Relaxed surfaces of TlTiWO5F (Ima2)

Miller indices refer to the conventional cell with roughly a = 7.2 Å, b = 10.1 Å, c = 7.3 Å. A slab's termination, or an adsorbate's site, needn't be the most stable one. Unless it was free, the lattice is the bulk crystal's, which may come from another functional.

A (010) slab (6 F, 30 O, 6 Ti, 6 Tl and 6 W atoms), relaxed in r2SCAN with the first 20 atoms held:
54
Lattice="7.2434 0 0 0 7.3935 0 0 0 29.6165" pbc="T T F"
Ti 1.811 4.759 12.07
Ti 1.811 1.062 12.458
F 1.811 6.534 12.961
Tl 5.433 0.012 13.382
O 0.476 4.19 13.517
O 3.145 4.19 13.517
O 0.459 1.487 13.569
O 3.162 1.487 13.569
O 5.433 2.844 14.157
W 0 3.039 14.808
W 3.622 3.039 14.808
O 1.811 2.844 15.459
O 4.081 1.487 16.047
O 6.784 1.487 16.047
O 4.098 4.19 16.1
O 6.767 4.19 16.1
Tl 1.811 0.012 16.235
F 5.433 6.534 16.655
Ti 5.433 1.062 17.158
Ti 5.433 4.759 17.546
F 5.433 5.792 5.882
Ti 5.433 6.054 7.634
O 4.198 0.168 8.29
O 6.667 0.168 8.29
Tl 1.811 3.798 8.356
O 4.111 5.103 8.473
O 6.754 5.103 8.473
O 1.811 6.527 9.099
W 0.023 6.707 9.76
W 3.598 6.707 9.76
Tl 5.433 3.596 10.352
O 5.433 6.519 10.413
O 0.473 0.572 10.949
O 3.149 0.572 10.949
O 0.465 5.167 10.932
O 3.157 5.167 10.932
F 1.811 2.851 11.572
F 5.433 2.851 18.044
O 4.095 0.572 18.668
O 6.77 0.572 18.668
O 4.087 5.167 18.684
O 6.778 5.167 18.684
O 1.811 6.519 19.204
Tl 1.811 3.596 19.264
W 3.645 6.707 19.857
W 7.22 6.707 19.857
O 5.433 6.527 20.517
O 0.489 5.103 21.143
O 3.133 5.103 21.143
O 0.577 0.168 21.326
O 3.045 0.168 21.326
Tl 5.433 3.798 21.26
Ti 1.811 6.054 21.983
F 1.811 5.792 23.735
